Relaxed structures from a DFT study of the gas-phase protolysis MoF6 + (CH3)3CNH2 → Mo((CH3)3CNH)F5 + HF

They can include metastable forms and fragments. Learned potentials proposed many of the starting structures.

A free molecule (4 C, 5 F, 10 H, 1 Mo and 1 N atoms, singlet), relaxed in ωB97X-D3(BJ):
21
pbc="F F F"
Mo -2.128 -0.588 0.758
C 2.096 0.251 0.511
H 2.885 0.567 -0.188
H 2.069 0.975 1.341
H 2.372 -0.739 0.908
C 0.744 0.195 -0.213
C 0.802 -0.837 -1.345
H 1.599 -0.557 -2.052
H 1.027 -1.838 -0.947
H -0.145 -0.888 -1.897
C 0.37 1.589 -0.732
H -0.589 1.578 -1.264
H 0.3 2.305 0.1
H 1.148 1.939 -1.428
N -0.264 -0.238 0.796
H 0.16 -0.382 1.707
F -2.156 -0.137 -1.013
F -3.865 -1.054 1.218
F -2.686 1.15 1.055
F -1.741 -0.958 2.525
F -1.998 -2.332 0.158

The reactants' complex (4 C, 6 F, 11 H, 1 Mo and 1 N atoms, singlet), relaxed in ωB97X-D3(BJ):
23
pbc="F F F"
Mo -2.113 0.321 1.231
F -3.831 -0.155 0.773
F -1.26 -0.136 2.824
F -2.069 0.642 -0.584
F -1.261 1.978 1.224
F -1.935 -1.515 0.973
F -3.135 1.252 2.441
C 2.283 -0.52 -0.172
H 2.754 0.214 0.501
H 2.325 -1.511 0.308
H 2.883 -0.567 -1.093
C 0.836 -0.123 -0.505
C 0.819 1.268 -1.141
H 1.432 1.254 -2.055
H -0.196 1.585 -1.406
H 1.249 2.018 -0.457
C 0.204 -1.183 -1.407
H 0.793 -1.27 -2.332
H 0.199 -2.168 -0.913
H -0.828 -0.927 -1.676
N 0.096 -0.083 0.801
H 0.212 -0.981 1.265
H 0.543 0.607 1.402
